Relaxed surfaces of ZrCoZn (Cmcm)

Miller indices refer to the conventional cell with roughly a = 4.0 Å, b = 9.0 Å, c = 5.1 Å. A slab's termination, or an adsorbate's site, needn't be the most stable one. Unless it was free, the lattice is the bulk crystal's, which may come from another functional.

A (010) slab (4 Co, 4 Zn and 4 Zr atoms), relaxed in RPBE with the first 8 atoms held:
12
Lattice="4.0736 0 0 0 5.1736 0 0 0 23.158" pbc="T T F"
Zn 2.037 0.011 6.283
Zn 2.037 2.576 6.283
Co 0 3.88 7.239
Zr 0 1.293 8.125
Zr 2.037 3.88 8.9
Co 2.037 1.293 9.881
Zn 0 0 10.777
Zn 0 2.587 10.777
Co 2.037 3.88 11.699
Zr 2.037 1.293 12.663
Zr 0 3.88 13.365
Co 0 1.293 14.204

A (010) slab with H added as an adsorbate (8 Co, 1 H, 8 Zn and 8 Zr atoms), relaxed in RPBE with the first 16 atoms held:
25
Lattice="4.0736 5.1736 0 -4.0736 5.1736 0 0 0 23.158" pbc="T T F"
Zn -2.037 5.185 6.283
Zn 2.037 5.185 6.283
Zn -2.037 7.749 6.283
Zn 2.037 7.749 6.283
Co 0 3.88 7.239
Co 0 9.054 7.239
Zr 0 1.293 8.125
Zr 0 6.467 8.125
Zr -2.037 3.88 8.9
Zr 2.037 3.88 8.9
Co -2.037 6.467 9.881
Co 2.037 6.467 9.881
Zn 0 0 10.777
Zn 0 2.587 10.777
Zn 0 5.174 10.777
Zn 0 7.76 10.777
Co -2.044 3.883 11.69
Co 2.044 3.883 11.69
Zr -2.033 6.468 12.663
Zr 2.033 6.468 12.663
Zr 0 9.053 13.34
Zr 0 3.861 13.41
Co 0 6.362 14.14
Co 0 1.321 14.222
H 0 5.107 15.165

A (010) slab with H added as an adsorbate (8 Co, 1 H, 8 Zn and 8 Zr atoms), relaxed in RPBE with the first 16 atoms held:
25
Lattice="4.0736 5.1736 0 -4.0736 5.1736 0 0 0 23.158" pbc="T T F"
Zn -2.037 5.185 6.283
Zn 2.037 5.185 6.283
Zn -2.037 7.749 6.283
Zn 2.037 7.749 6.283
Co 0 3.88 7.239
Co 0 9.054 7.239
Zr 0 1.293 8.125
Zr 0 6.467 8.125
Zr -2.037 3.88 8.9
Zr 2.037 3.88 8.9
Co -2.037 6.467 9.881
Co 2.037 6.467 9.881
Zn 0 0 10.777
Zn 0 2.587 10.777
Zn 0 5.174 10.777
Zn 0 7.76 10.777
Co -2.041 3.88 11.664
Co 2.042 3.879 11.707
Zr -2.045 6.468 12.7
Zr 2.053 6.473 12.659
Zr -0.093 3.884 13.385
Zr 0.05 9.044 13.363
Co -0.043 1.339 14.219
Co -0.039 6.467 14.172
H -1.286 5.365 14.513

A (010) slab with H added as an adsorbate (8 Co, 1 H, 8 Zn and 8 Zr atoms), relaxed in RPBE with the first 16 atoms held:
25
Lattice="4.0736 5.1736 0 -4.0736 5.1736 0 0 0 23.158" pbc="T T F"
Zn -2.037 5.185 6.283
Zn 2.037 5.185 6.283
Zn -2.037 7.749 6.283
Zn 2.037 7.749 6.283
Co 0 3.88 7.239
Co 0 9.054 7.239
Zr 0 1.293 8.125
Zr 0 6.467 8.125
Zr -2.037 3.88 8.9
Zr 2.037 3.88 8.9
Co -2.037 6.467 9.881
Co 2.037 6.467 9.881
Zn 0 0 10.777
Zn 0 2.587 10.777
Zn 0 5.174 10.777
Zn 0 7.76 10.777
Co -2.037 3.92 11.728
Co 2.037 3.872 11.696
Zr -2.037 6.456 12.682
Zr 2.037 6.494 12.658
H -2.037 3.483 13.279
Zr 0.13 3.894 13.39
Zr -0.13 9.068 13.39
Co -0.012 1.291 14.214
Co 0.012 6.465 14.214

A (010) slab with H added as an adsorbate (8 Co, 1 H, 8 Zn and 8 Zr atoms), relaxed in RPBE with the first 16 atoms held:
25
Lattice="4.0736 5.1736 0 -4.0736 5.1736 0 0 0 23.158" pbc="T T F"
Zn -2.037 5.185 6.283
Zn 2.037 5.185 6.283
Zn -2.037 7.749 6.283
Zn 2.037 7.749 6.283
Co 0 3.88 7.239
Co 0 9.054 7.239
Zr 0 1.293 8.125
Zr 0 6.467 8.125
Zr -2.037 3.88 8.9
Zr 2.037 3.88 8.9
Co -2.037 6.467 9.881
Co 2.037 6.467 9.881
Zn 0 0 10.777
Zn 0 2.587 10.777
Zn 0 5.174 10.777
Zn 0 7.76 10.777
Co -2.037 3.88 11.692
Co 2.037 3.88 11.692
Zr -1.971 6.467 12.618
Zr 1.971 6.467 12.618
Zr 0 3.819 13.376
Zr 0 9.115 13.376
Co 0 1.293 14.028
Co 0 6.467 14.208
H 0 1.293 15.552
